Relaxed structures from a DFT study of AlMe2(OiPr) adsorbed on bare Rh(111)

They can include metastable forms and reference structures, such as a clean host or a free molecule. Learned potentials proposed many of the starting structures, and made any amorphous part.

A slab (AlC5H13ORh64), relaxed in r2SCAN+rVV10 with the first 32 atoms held:
84
Lattice="10.7142 0 0 -5.3571 9.2788 0 0 0 30" pbc="T T F"
Rh 0 1.546 5
Rh 2.679 1.546 5
Rh 5.357 1.546 5
Rh 8.036 1.546 5
Rh -1.339 3.866 5
Rh 1.339 3.866 5
Rh 4.018 3.866 5
Rh 6.696 3.866 5
Rh -2.679 6.186 5
Rh 0 6.186 5
Rh 2.679 6.186 5
Rh 5.357 6.186 5
Rh -4.018 8.506 5
Rh -1.339 8.506 5
Rh 1.339 8.506 5
Rh 4.018 8.506 5
Rh 1.339 0.773 7.187
Rh 4.018 0.773 7.187
Rh 6.696 0.773 7.187
Rh 9.375 0.773 7.187
Rh 0 3.093 7.187
Rh 2.679 3.093 7.187
Rh 5.357 3.093 7.187
Rh 8.036 3.093 7.187
Rh -1.339 5.413 7.187
Rh 1.339 5.413 7.187
Rh 4.018 5.413 7.187
Rh 6.696 5.413 7.187
Rh -2.679 7.732 7.187
Rh 0 7.732 7.187
Rh 2.679 7.732 7.187
Rh 5.357 7.732 7.187
Rh 0.005 0.001 9.315
Rh 5.356 0.005 9.328
Rh 1.333 2.317 9.334
Rh 4.014 2.322 9.336
Rh 6.696 2.314 9.333
Rh 9.365 2.307 9.336
Rh -0.004 4.649 9.331
Rh 5.348 4.648 9.335
Rh 8.03 4.642 9.329
Rh -1.335 6.964 9.335
Rh 6.686 6.96 9.333
Rh 2.671 4.651 9.353
Rh 1.343 6.971 9.367
Rh 3.996 6.958 9.355
Rh -2.669 9.268 9.366
Rh 2.663 9.265 9.36
Rh -0.014 1.542 11.489
Rh 2.653 1.56 11.488
Rh 5.346 1.594 11.475
Rh 8.024 1.555 11.505
Rh -1.36 3.857 11.485
Rh 1.317 3.851 11.483
Rh 4.018 3.861 11.486
Rh 6.697 3.871 11.484
Rh -0.031 6.142 11.469
Rh -2.698 6.177 11.479
Rh 5.366 6.194 11.492
Rh -4.036 8.508 11.489
Rh -1.361 8.525 11.545
Rh 4.029 8.524 11.494
Rh 2.673 6.154 11.591
Rh 1.275 8.535 11.66
H -1.105 8.512 13.364
C 0.06 8.498 13.392
Al 2.855 8.142 13.584
O 2.649 6.382 13.737
H 1.565 3.875 13.841
H 4.072 4.029 13.838
H 5.61 0.112 13.997
H 0.232 7.594 13.99
C 4.039 4.666 14.738
H 0.592 5.059 14.74
H 4.891 5.347 14.698
C 1.528 4.499 14.751
C 2.728 5.422 14.796
H 8.255 0.863 15.17
C 2.986 9.061 15.302
H 1.527 3.82 15.606
H 4.146 4.009 15.604
H 2.695 6.008 15.726
H 3.956 8.868 15.771
H 2.209 8.738 16

A slab (AlC5H13ORh64), relaxed in r2SCAN+rVV10 with the first 32 atoms held:
84
Lattice="10.7142 0 0 -5.3571 9.2788 0 0 0 30" pbc="T T F"
Rh 0 1.546 5
Rh 2.679 1.546 5
Rh 5.357 1.546 5
Rh 8.036 1.546 5
Rh -1.339 3.866 5
Rh 1.339 3.866 5
Rh 4.018 3.866 5
Rh 6.696 3.866 5
Rh -2.679 6.186 5
Rh 0 6.186 5
Rh 2.679 6.186 5
Rh 5.357 6.186 5
Rh -4.018 8.506 5
Rh -1.339 8.506 5
Rh 1.339 8.506 5
Rh 4.018 8.506 5
Rh 1.339 0.773 7.187
Rh 4.018 0.773 7.187
Rh 6.696 0.773 7.187
Rh 9.375 0.773 7.187
Rh 0 3.093 7.187
Rh 2.679 3.093 7.187
Rh 5.357 3.093 7.187
Rh 8.036 3.093 7.187
Rh -1.339 5.413 7.187
Rh 1.339 5.413 7.187
Rh 4.018 5.413 7.187
Rh 6.696 5.413 7.187
Rh -2.679 7.732 7.187
Rh 0 7.732 7.187
Rh 2.679 7.732 7.187
Rh 5.357 7.732 7.187
Rh 10.699 0 9.337
Rh 1.338 2.33 9.331
Rh 6.689 2.318 9.336
Rh 9.365 2.322 9.33
Rh -2.681 4.644 9.331
Rh 2.674 4.641 9.325
Rh 5.352 4.642 9.332
Rh 4.012 6.971 9.321
Rh 6.692 6.96 9.337
Rh -2.678 9.277 9.331
Rh -0.002 9.27 9.337
Rh 2.663 9.271 9.342
Rh 4.029 2.316 9.369
Rh 0.006 4.663 9.357
Rh -1.326 6.961 9.352
Rh 1.339 6.97 9.377
Rh -0.004 1.55 11.481
Rh 2.646 1.557 11.489
Rh 5.327 1.557 11.549
Rh 8.068 1.57 11.469
Rh -1.35 3.859 11.483
Rh 1.344 3.858 11.485
Rh 4.009 3.879 11.493
Rh 6.689 3.882 11.477
Rh -2.716 6.191 11.49
Rh 2.706 6.172 11.502
Rh 5.339 6.193 11.489
Rh -4.046 8.515 11.486
Rh -1.403 8.513 11.473
Rh 4.015 8.509 11.502
Rh -0.047 6.174 11.58
Rh 1.319 8.577 11.654
C 6.079 0.349 13.393
H 5.524 1.372 13.367
Al 1.748 7.002 13.571
O 0.11 6.326 13.725
H -1.173 3.895 13.839
H -2.599 5.96 13.819
H 6.956 0.616 13.992
H 0.023 9.034 13.995
H 0.373 3.88 14.709
C -0.651 4.26 14.74
C -2.086 6.328 14.725
H -2.086 7.419 14.697
C -0.678 5.773 14.783
H 3.505 7.943 15.167
C 2.604 7.338 15.295
H -1.164 3.837 15.607
H -2.673 5.992 15.583
H -0.198 6.111 15.713
H 2.907 6.399 15.768
H 1.939 7.861 15.989

A slab (AlC5H13ORh64), relaxed in r2SCAN+rVV10 with the first 32 atoms held:
84
Lattice="10.7142 0 0 -5.3571 9.2788 0 0 0 30" pbc="T T F"
Rh 0 1.546 5
Rh 2.679 1.546 5
Rh 5.357 1.546 5
Rh 8.036 1.546 5
Rh -1.339 3.866 5
Rh 1.339 3.866 5
Rh 4.018 3.866 5
Rh 6.696 3.866 5
Rh -2.679 6.186 5
Rh 0 6.186 5
Rh 2.679 6.186 5
Rh 5.357 6.186 5
Rh -4.018 8.506 5
Rh -1.339 8.506 5
Rh 1.339 8.506 5
Rh 4.018 8.506 5
Rh 1.339 0.773 7.187
Rh 4.018 0.773 7.187
Rh 6.696 0.773 7.187
Rh 9.375 0.773 7.187
Rh 0 3.093 7.187
Rh 2.679 3.093 7.187
Rh 5.357 3.093 7.187
Rh 8.036 3.093 7.187
Rh -1.339 5.413 7.187
Rh 1.339 5.413 7.187
Rh 4.018 5.413 7.187
Rh 6.696 5.413 7.187
Rh -2.679 7.732 7.187
Rh 0 7.732 7.187
Rh 2.679 7.732 7.187
Rh 5.357 7.732 7.187
Rh 2.677 0.004 9.335
Rh 5.365 0.002 9.318
Rh 10.706 0.007 9.329
Rh 1.329 2.323 9.338
Rh 4.018 2.334 9.313
Rh -0.013 4.638 9.338
Rh 2.684 4.642 9.337
Rh -1.345 6.96 9.34
Rh 1.339 6.97 9.336
Rh 4.017 6.962 9.337
Rh 6.696 6.956 9.328
Rh 8.029 0.024 9.359
Rh 6.697 2.326 9.371
Rh 9.353 2.322 9.35
Rh 5.37 4.627 9.36
Rh 8.021 4.625 9.358
Rh 5.295 1.529 11.447
Rh 0.02 1.555 11.482
Rh 2.671 1.552 11.488
Rh -1.322 3.888 11.479
Rh 1.336 3.877 11.489
Rh 3.988 3.873 11.49
Rh -2.677 6.207 11.479
Rh 0.002 6.193 11.494
Rh 2.667 6.194 11.491
Rh 5.341 6.204 11.48
Rh -4.021 8.509 11.481
Rh -1.344 8.513 11.503
Rh 1.326 8.501 11.486
Rh 4.017 8.492 11.481
Rh 8.087 1.52 11.692
Rh 6.683 3.916 11.704
Al 6.508 2.167 13.453
C 8.592 1.458 13.802
H 9.629 1.809 13.774
C 6.773 4.332 13.841
H 6.071 5.166 13.914
H -0.728 9.251 13.888
H 7.787 4.682 14.042
H 8.563 0.423 14.146
H 3.118 1.9 14.144
H 8.178 2.06 14.639
H 6.478 3.726 14.727
C 4.642 0.543 14.845
O 5.67 1.516 14.794
H 2.484 0.487 15.007
C 3.292 1.222 14.99
H 0.545 8.366 15.809
H 3.259 1.812 15.91
H -1.19 8.07 16.013
C -0.422 8.845 15.967
H 4.961 0.092 16.925

A slab (AlC5H13ORh64), relaxed in r2SCAN+rVV10 with the first 32 atoms held:
84
Lattice="10.7142 0 0 -5.3571 9.2788 0 0 0 30" pbc="T T F"
Rh 0 1.546 5
Rh 2.679 1.546 5
Rh 5.357 1.546 5
Rh 8.036 1.546 5
Rh -1.339 3.866 5
Rh 1.339 3.866 5
Rh 4.018 3.866 5
Rh 6.696 3.866 5
Rh -2.679 6.186 5
Rh 0 6.186 5
Rh 2.679 6.186 5
Rh 5.357 6.186 5
Rh -4.018 8.506 5
Rh -1.339 8.506 5
Rh 1.339 8.506 5
Rh 4.018 8.506 5
Rh 1.339 0.773 7.187
Rh 4.018 0.773 7.187
Rh 6.696 0.773 7.187
Rh 9.375 0.773 7.187
Rh 0 3.093 7.187
Rh 2.679 3.093 7.187
Rh 5.357 3.093 7.187
Rh 8.036 3.093 7.187
Rh -1.339 5.413 7.187
Rh 1.339 5.413 7.187
Rh 4.018 5.413 7.187
Rh 6.696 5.413 7.187
Rh -2.679 7.732 7.187
Rh 0 7.732 7.187
Rh 2.679 7.732 7.187
Rh 5.357 7.732 7.187
Rh 2.677 0.004 9.336
Rh 5.357 0.012 9.337
Rh 8.032 0.006 9.33
Rh 10.711 0 9.331
Rh 1.338 2.324 9.334
Rh 4.023 2.32 9.322
Rh 9.368 2.326 9.328
Rh -0.011 4.639 9.346
Rh 2.683 4.646 9.325
Rh 8.015 4.639 9.35
Rh -1.348 6.959 9.336
Rh 1.343 6.96 9.333
Rh 6.689 2.338 9.351
Rh 5.357 4.633 9.376
Rh 4.029 6.946 9.355
Rh 6.687 6.948 9.352
Rh 5.342 1.546 11.491
Rh 8.031 1.525 11.474
Rh 0 1.553 11.481
Rh 2.672 1.559 11.492
Rh -1.319 3.88 11.489
Rh 1.346 3.869 11.489
Rh 3.981 3.858 11.507
Rh -2.657 6.213 11.478
Rh 0 6.197 11.49
Rh 2.65 6.191 11.488
Rh -4.011 8.531 11.487
Rh -1.337 8.514 11.494
Rh 1.326 8.511 11.486
Rh 3.997 8.53 11.48
Rh 5.354 6.246 11.558
Rh 6.743 3.838 11.695
H -2.194 3.839 13.642
Al 5.225 4.415 13.6
C 7.43 3.681 13.714
O 5.422 6.182 13.672
H -4.537 8.063 13.883
H 3.701 8.167 13.959
H 7.271 2.684 14.132
H 7.16 4.424 14.488
C 5.617 7.333 14.497
C 4.275 7.928 14.866
H 4.477 2.465 15.064
C 4.481 3.551 15.188
H 3.444 3.864 15.335
H -3.278 6.58 15.378
H 4.404 8.851 15.436
H 3.69 7.219 15.457
C 6.463 6.958 15.697
H 5.039 3.786 16.099
H 5.96 6.195 16.297
H -4.086 7.833 16.326

A slab (AlC5H13ORh64), relaxed in r2SCAN+rVV10 with the first 32 atoms held:
84
Lattice="10.7142 0 0 -5.3571 9.2788 0 0 0 30" pbc="T T F"
Rh 0 1.546 5
Rh 2.679 1.546 5
Rh 5.357 1.546 5
Rh 8.036 1.546 5
Rh -1.339 3.866 5
Rh 1.339 3.866 5
Rh 4.018 3.866 5
Rh 6.696 3.866 5
Rh -2.679 6.186 5
Rh 0 6.186 5
Rh 2.679 6.186 5
Rh 5.357 6.186 5
Rh -4.018 8.506 5
Rh -1.339 8.506 5
Rh 1.339 8.506 5
Rh 4.018 8.506 5
Rh 1.339 0.773 7.187
Rh 4.018 0.773 7.187
Rh 6.696 0.773 7.187
Rh 9.375 0.773 7.187
Rh 0 3.093 7.187
Rh 2.679 3.093 7.187
Rh 5.357 3.093 7.187
Rh 8.036 3.093 7.187
Rh -1.339 5.413 7.187
Rh 1.339 5.413 7.187
Rh 4.018 5.413 7.187
Rh 6.696 5.413 7.187
Rh -2.679 7.732 7.187
Rh 0 7.732 7.187
Rh 2.679 7.732 7.187
Rh 5.357 7.732 7.187
Rh 8.02 0 9.339
Rh -1.341 2.329 9.331
Rh 4.01 2.316 9.339
Rh 6.685 2.321 9.332
Rh -0.004 4.641 9.326
Rh 2.673 4.641 9.334
Rh 5.354 4.643 9.332
Rh 1.334 6.972 9.32
Rh 4.011 6.962 9.334
Rh -5.356 9.278 9.332
Rh -2.68 9.269 9.339
Rh -0.016 9.271 9.344
Rh 1.35 2.315 9.37
Rh -2.674 4.66 9.352
Rh -4.005 6.96 9.35
Rh -1.336 6.97 9.372
Rh -0.033 1.556 11.49
Rh 5.387 1.569 11.471
Rh 8.03 1.553 11.486
Rh -1.333 3.856 11.486
Rh 1.332 3.878 11.494
Rh 4.014 3.882 11.48
Rh 6.69 3.865 11.49
Rh 0.029 6.171 11.502
Rh 2.663 6.193 11.489
Rh 5.32 6.191 11.483
Rh -4.085 8.511 11.475
Rh 1.335 8.508 11.501
Rh 3.989 8.513 11.487
Rh 2.651 1.551 11.552
Rh -2.724 6.18 11.554
Rh -1.363 8.565 11.668
C 3.363 0.314 13.402
H 2.828 1.348 13.373
Al -0.995 6.931 13.571
O -2.632 6.224 13.693
H 7.108 4.423 13.779
H 4.235 0.56 14.015
H -2.714 9.008 13.988
H 5.492 6.278 14.072
C 7.351 5.263 14.464
C 6.059 5.896 14.931
H 0.728 8.014 15.099
H -1.591 4.27 15.183
C -0.102 7.321 15.263
H 5.435 5.165 15.448
C -2.5 4.725 15.585
H 6.263 6.732 15.604
H 0.314 6.411 15.704
H -0.783 7.766 15.994
H 7.669 3.961 16.142
H -2.219 5.523 16.277

A slab (AlC5H13ORh64), relaxed in r2SCAN+rVV10 with the first 32 atoms held:
84
Lattice="10.7142 0 0 -5.3571 9.2788 0 0 0 30" pbc="T T F"
Rh 0 1.546 5
Rh 2.679 1.546 5
Rh 5.357 1.546 5
Rh 8.036 1.546 5
Rh -1.339 3.866 5
Rh 1.339 3.866 5
Rh 4.018 3.866 5
Rh 6.696 3.866 5
Rh -2.679 6.186 5
Rh 0 6.186 5
Rh 2.679 6.186 5
Rh 5.357 6.186 5
Rh -4.018 8.506 5
Rh -1.339 8.506 5
Rh 1.339 8.506 5
Rh 4.018 8.506 5
Rh 1.339 0.773 7.187
Rh 4.018 0.773 7.187
Rh 6.696 0.773 7.187
Rh 9.375 0.773 7.187
Rh 0 3.093 7.187
Rh 2.679 3.093 7.187
Rh 5.357 3.093 7.187
Rh 8.036 3.093 7.187
Rh -1.339 5.413 7.187
Rh 1.339 5.413 7.187
Rh 4.018 5.413 7.187
Rh 6.696 5.413 7.187
Rh -2.679 7.732 7.187
Rh 0 7.732 7.187
Rh 2.679 7.732 7.187
Rh 5.357 7.732 7.187
Rh 2.678 0 9.335
Rh 5.35 0.008 9.345
Rh 8.035 0 9.324
Rh 1.335 2.325 9.334
Rh 4.016 2.324 9.342
Rh 6.689 2.321 9.333
Rh 9.367 2.323 9.335
Rh 2.68 4.634 9.341
Rh 5.35 4.64 9.334
Rh 4.016 6.966 9.322
Rh 6.693 6.957 9.338
Rh 5.346 9.276 9.336
Rh 8.027 4.638 9.353
Rh 0.004 4.658 9.358
Rh -1.326 6.958 9.355
Rh 1.339 6.963 9.364
Rh -0.007 1.546 11.485
Rh 2.637 1.535 11.486
Rh 5.351 1.535 11.531
Rh 8.057 1.528 11.489
Rh -1.348 3.85 11.486
Rh 1.338 3.853 11.485
Rh 3.993 3.877 11.54
Rh 6.703 3.874 11.523
Rh -2.708 6.196 11.49
Rh 2.709 6.171 11.513
Rh 5.343 6.226 11.485
Rh -4.032 8.511 11.486
Rh -1.361 8.527 11.483
Rh 1.332 8.547 11.507
Rh 4.006 8.507 11.501
Rh -0.04 6.171 11.589
C 5.34 3.107 13.151
Al 1.714 7.182 13.545
H 5.347 2.077 13.579
H 4.458 3.624 13.596
H 6.241 3.622 13.563
O 0.166 6.322 13.723
H -2.559 6.118 13.843
H -1.237 3.979 13.871
H 0.304 3.891 14.744
C -2.02 6.467 14.74
H -1.956 7.556 14.694
C -0.698 4.323 14.77
C -0.644 5.837 14.795
H 3.458 8.172 15.133
C 2.517 7.636 15.27
H -1.232 3.938 15.641
H -2.614 6.179 15.61
H -0.138 6.161 15.716
H 2.724 6.737 15.859
H 1.848 8.272 15.857

The free adsorbate (AlC5H13O), relaxed in r2SCAN+rVV10:
20
AlC5H13O
Al -0.142 -1.385 -0.281
C -1.552 -2.718 -0.218
H -2.542 -2.272 -0.116
H -1.41 -3.413 0.615
H -1.558 -3.333 -1.124
C 1.752 -1.842 -0.371
H 1.912 -2.909 -0.544
H 2.266 -1.586 0.561
H 2.271 -1.297 -1.165
C 1.141 1.643 0.516
C -0.167 1.544 -0.253
C -1.232 2.455 0.334
O -0.664 0.223 -0.263
H 1.511 2.67 0.525
H 1.909 1.009 0.071
H 0.988 1.326 1.552
H 0.016 1.848 -1.294
H -2.163 2.356 -0.222
H -1.423 2.181 1.374
H -0.914 3.499 0.303

A slab (AlC5H13ORh64), relaxed in rev-vdW-DF2 with the first 32 atoms held:
84
Lattice="10.7806 0 0 -5.3903 9.3363 0 0 0 30.186" pbc="T T F"
Rh 0 1.556 5.031
Rh 2.696 1.556 5.031
Rh 5.39 1.556 5.031
Rh 8.086 1.556 5.031
Rh -1.347 3.89 5.031
Rh 1.347 3.89 5.031
Rh 4.043 3.89 5.031
Rh 6.737 3.89 5.031
Rh -2.696 6.224 5.031
Rh 0 6.224 5.031
Rh 2.696 6.224 5.031
Rh 5.39 6.224 5.031
Rh -4.043 8.559 5.031
Rh -1.347 8.559 5.031
Rh 1.347 8.559 5.031
Rh 4.043 8.559 5.031
Rh 1.347 0.778 7.232
Rh 4.043 0.778 7.232
Rh 6.737 0.778 7.232
Rh 9.433 0.778 7.232
Rh 0 3.112 7.232
Rh 2.696 3.112 7.232
Rh 5.39 3.112 7.232
Rh 8.086 3.112 7.232
Rh -1.347 5.447 7.232
Rh 1.347 5.447 7.232
Rh 4.043 5.447 7.232
Rh 6.738 5.447 7.232
Rh -2.696 7.78 7.232
Rh 0 7.78 7.232
Rh 2.696 7.78 7.232
Rh 5.39 7.78 7.232
Rh 2.693 0.006 9.392
Rh 5.389 0.012 9.397
Rh 8.082 0.008 9.391
Rh 10.775 0.002 9.392
Rh 1.341 2.338 9.394
Rh 4.046 2.331 9.383
Rh 9.426 2.343 9.397
Rh 6.73 2.352 9.408
Rh -0.019 4.662 9.426
Rh 2.689 4.673 9.388
Rh 5.391 4.663 9.43
Rh 8.068 4.673 9.4
Rh -1.356 7.003 9.394
Rh 1.349 7.002 9.392
Rh 4.051 6.989 9.412
Rh 6.724 6.993 9.412
Rh 8.078 1.518 11.543
Rh -2.681 6.276 11.544
Rh -4.034 8.583 11.549
Rh 0.005 1.55 11.556
Rh 2.69 1.567 11.564
Rh 5.379 1.56 11.569
Rh -1.342 3.91 11.622
Rh 1.347 3.891 11.564
Rh 4.005 3.877 11.567
Rh 0.006 6.244 11.558
Rh 2.668 6.226 11.559
Rh 5.388 6.269 11.634
Rh -1.343 8.575 11.562
Rh 1.339 8.563 11.56
Rh 4.028 8.57 11.558
Rh 6.789 3.875 11.743
H -1.603 3.861 13.463
C 8.01 3.909 13.485
Al 5.172 4.346 13.663
O 5.349 6.129 13.787
H 4.363 7.928 13.934
H 7.78 3.021 14.097
H 7.849 4.833 14.068
H -3.974 8.28 14.233
C 4.94 7.246 14.603
C -4.601 7.975 15.091
H 5.265 2.287 15.177
H 3.141 6.262 15.305
C 5.062 3.354 15.354
H -4.878 8.883 15.648
C 4.021 6.777 15.719
H -4.001 7.324 15.746
H 4.052 3.436 15.784
H 5.782 3.729 16.098
H 3.668 7.643 16.298
H 4.547 6.095 16.404

A slab (AlC5H13ORh64), relaxed in vdW-DF2 with the first 32 atoms held:
84
Lattice="11.1738 0 0 -5.5869 9.6768 0 0 0 31.287" pbc="T T F"
Rh 0 1.612 5.214
Rh 2.794 1.612 5.214
Rh 5.587 1.612 5.214
Rh 8.381 1.612 5.214
Rh -1.396 4.032 5.214
Rh 1.396 4.032 5.214
Rh 4.19 4.032 5.214
Rh 6.983 4.032 5.214
Rh -2.794 6.451 5.214
Rh 0 6.451 5.214
Rh 2.794 6.451 5.214
Rh 5.587 6.451 5.214
Rh -4.19 8.871 5.214
Rh -1.396 8.871 5.214
Rh 1.396 8.871 5.214
Rh 4.19 8.871 5.214
Rh 1.396 0.806 7.495
Rh 4.19 0.806 7.495
Rh 6.983 0.806 7.495
Rh 9.777 0.806 7.495
Rh 0 3.226 7.495
Rh 2.794 3.226 7.495
Rh 5.587 3.226 7.495
Rh 8.381 3.226 7.495
Rh -1.396 5.645 7.495
Rh 1.396 5.645 7.495
Rh 4.19 5.645 7.495
Rh 6.983 5.645 7.495
Rh -2.794 8.064 7.495
Rh 0 8.064 7.495
Rh 2.794 8.064 7.495
Rh 5.587 8.064 7.495
Rh 2.791 0.003 9.731
Rh 5.585 0.013 9.736
Rh 8.373 0.009 9.729
Rh 11.17 0 9.726
Rh 1.396 2.425 9.73
Rh 4.198 2.417 9.715
Rh 9.767 2.426 9.725
Rh -0.011 4.84 9.74
Rh 2.799 4.846 9.721
Rh -1.41 7.254 9.736
Rh 1.399 7.26 9.73
Rh 6.975 2.447 9.76
Rh 5.591 4.829 9.781
Rh 8.353 4.834 9.757
Rh 4.201 7.244 9.754
Rh 6.964 7.239 9.766
Rh 0.002 1.618 11.971
Rh 2.787 1.624 11.982
Rh 5.576 1.615 11.982
Rh 8.377 1.598 11.968
Rh -1.374 4.041 11.967
Rh 1.406 4.035 11.981
Rh 4.153 4.016 12
Rh -2.779 6.475 11.974
Rh -0.003 6.46 11.98
Rh 2.756 6.458 11.973
Rh -4.178 8.9 11.969
Rh -1.395 8.88 11.988
Rh 1.384 8.876 11.979
Rh 4.171 8.902 11.967
Rh 5.579 6.519 12.07
Rh 7.03 3.999 12.332
Al 5.295 4.527 14.185
H 8.832 3.946 14.305
O 5.429 6.314 14.285
C 7.743 3.902 14.407
H 5.069 8.313 14.605
H 7.484 2.954 14.88
H 7.483 4.741 15.064
H 3.021 7.046 15.245
C 5.162 7.413 15.224
H -3.893 7.725 15.571
H 4.88 2.492 15.707
C 4.701 3.566 15.807
H 3.626 3.709 15.957
C 3.837 7.181 15.96
C 6.37 7.568 16.154
H 3.892 6.301 16.605
H 3.604 8.049 16.583
H 5.22 3.919 16.704
H 6.498 6.677 16.775
H 6.229 8.428 16.814

A slab (Rh64), relaxed in rev-vdW-DF2 with the first 32 atoms held:
64
Lattice="10.7806 0 0 -5.3903 9.3363 0 0 0 30.186" pbc="T T F"
Rh 0 1.556 5.031
Rh 2.696 1.556 5.031
Rh 5.39 1.556 5.031
Rh 8.086 1.556 5.031
Rh -1.347 3.89 5.031
Rh 1.347 3.89 5.031
Rh 4.043 3.89 5.031
Rh 6.737 3.89 5.031
Rh -2.696 6.224 5.031
Rh 0 6.224 5.031
Rh 2.696 6.224 5.031
Rh 5.39 6.224 5.031
Rh -4.043 8.559 5.031
Rh -1.347 8.559 5.031
Rh 1.347 8.559 5.031
Rh 4.043 8.559 5.031
Rh 1.347 0.778 7.232
Rh 4.043 0.778 7.232
Rh 6.737 0.778 7.232
Rh 9.433 0.778 7.232
Rh 0 3.112 7.232
Rh 2.696 3.112 7.232
Rh 5.39 3.112 7.232
Rh 8.086 3.112 7.232
Rh -1.347 5.447 7.232
Rh 1.347 5.447 7.232
Rh 4.043 5.447 7.232
Rh 6.738 5.447 7.232
Rh -2.696 7.78 7.232
Rh 0 7.78 7.232
Rh 2.696 7.78 7.232
Rh 5.39 7.78 7.232
Rh 2.69 0.003 9.396
Rh 5.385 0.003 9.396
Rh 8.08 0.003 9.396
Rh 10.775 0.003 9.396
Rh 1.342 2.337 9.396
Rh 4.037 2.337 9.396
Rh 6.732 2.337 9.396
Rh 9.428 2.337 9.396
Rh -0.006 4.671 9.396
Rh 2.69 4.671 9.396
Rh 5.385 4.671 9.396
Rh 8.08 4.671 9.396
Rh -1.353 7.006 9.396
Rh 1.342 7.006 9.396
Rh 4.037 7.005 9.396
Rh 6.732 7.005 9.396
Rh -0.008 1.56 11.562
Rh 2.687 1.561 11.562
Rh 5.382 1.56 11.562
Rh 8.078 1.56 11.562
Rh -1.355 3.895 11.562
Rh 1.34 3.894 11.562
Rh 4.035 3.894 11.562
Rh 6.73 3.895 11.562
Rh -2.703 6.229 11.562
Rh -0.008 6.229 11.562
Rh 2.688 6.229 11.562
Rh 5.382 6.229 11.562
Rh -4.051 8.563 11.562
Rh -1.355 8.563 11.562
Rh 1.34 8.563 11.562
Rh 4.035 8.563 11.562

A slab (AlC5H13ORh64), relaxed in rev-vdW-DF2 with the first 32 atoms held:
84
Lattice="10.7806 0 0 -5.3903 9.3363 0 0 0 30.186" pbc="T T F"
Rh 0 1.556 5.031
Rh 2.696 1.556 5.031
Rh 5.39 1.556 5.031
Rh 8.086 1.556 5.031
Rh -1.347 3.89 5.031
Rh 1.347 3.89 5.031
Rh 4.043 3.89 5.031
Rh 6.737 3.89 5.031
Rh -2.696 6.224 5.031
Rh 0 6.224 5.031
Rh 2.696 6.224 5.031
Rh 5.39 6.224 5.031
Rh -4.043 8.559 5.031
Rh -1.347 8.559 5.031
Rh 1.347 8.559 5.031
Rh 4.043 8.559 5.031
Rh 1.347 0.778 7.232
Rh 4.043 0.778 7.232
Rh 6.737 0.778 7.232
Rh 9.433 0.778 7.232
Rh 0 3.112 7.232
Rh 2.696 3.112 7.232
Rh 5.39 3.112 7.232
Rh 8.086 3.112 7.232
Rh -1.347 5.447 7.232
Rh 1.347 5.447 7.232
Rh 4.043 5.447 7.232
Rh 6.738 5.447 7.232
Rh -2.696 7.78 7.232
Rh 0 7.78 7.232
Rh 2.696 7.78 7.232
Rh 5.39 7.78 7.232
Rh 2.693 0 9.394
Rh 5.382 0.009 9.404
Rh 8.084 0.002 9.385
Rh 10.77 -0.001 9.397
Rh 1.342 2.34 9.394
Rh 4.039 2.338 9.402
Rh 6.731 2.336 9.395
Rh 9.425 2.339 9.394
Rh 0.002 4.688 9.42
Rh 2.696 4.663 9.4
Rh 5.383 4.67 9.395
Rh 8.075 4.667 9.41
Rh -1.335 7.001 9.418
Rh 1.346 7.006 9.422
Rh 4.04 7.01 9.383
Rh 6.735 7.002 9.396
Rh 2.655 1.545 11.558
Rh 5.384 1.546 11.601
Rh 8.107 1.541 11.561
Rh -0.007 1.557 11.558
Rh -1.358 3.876 11.556
Rh 1.347 3.878 11.557
Rh 4.019 3.901 11.609
Rh 6.744 3.899 11.595
Rh -2.724 6.234 11.558
Rh 2.724 6.211 11.581
Rh 5.378 6.263 11.557
Rh -4.056 8.564 11.559
Rh -1.369 8.579 11.556
Rh 1.341 8.599 11.576
Rh 4.032 8.561 11.573
Rh -0.039 6.211 11.665
C 5.374 3.125 13.23
Al 1.76 7.248 13.636
H 5.38 2.088 13.662
H 4.484 3.643 13.677
H 6.278 3.643 13.653
O 0.21 6.37 13.819
H -1.245 4.06 14.001
H -2.522 6.282 13.987
H 0.296 3.933 14.894
C -0.7 4.399 14.906
C -0.599 5.915 14.918
C -1.958 6.595 14.89
H -1.857 7.69 14.86
H 3.523 8.264 15.202
C 2.578 7.724 15.36
H -1.254 4.038 15.786
H -0.059 6.232 15.832
H -2.554 6.313 15.771
H 1.907 8.37 15.949
H 2.793 6.823 15.957
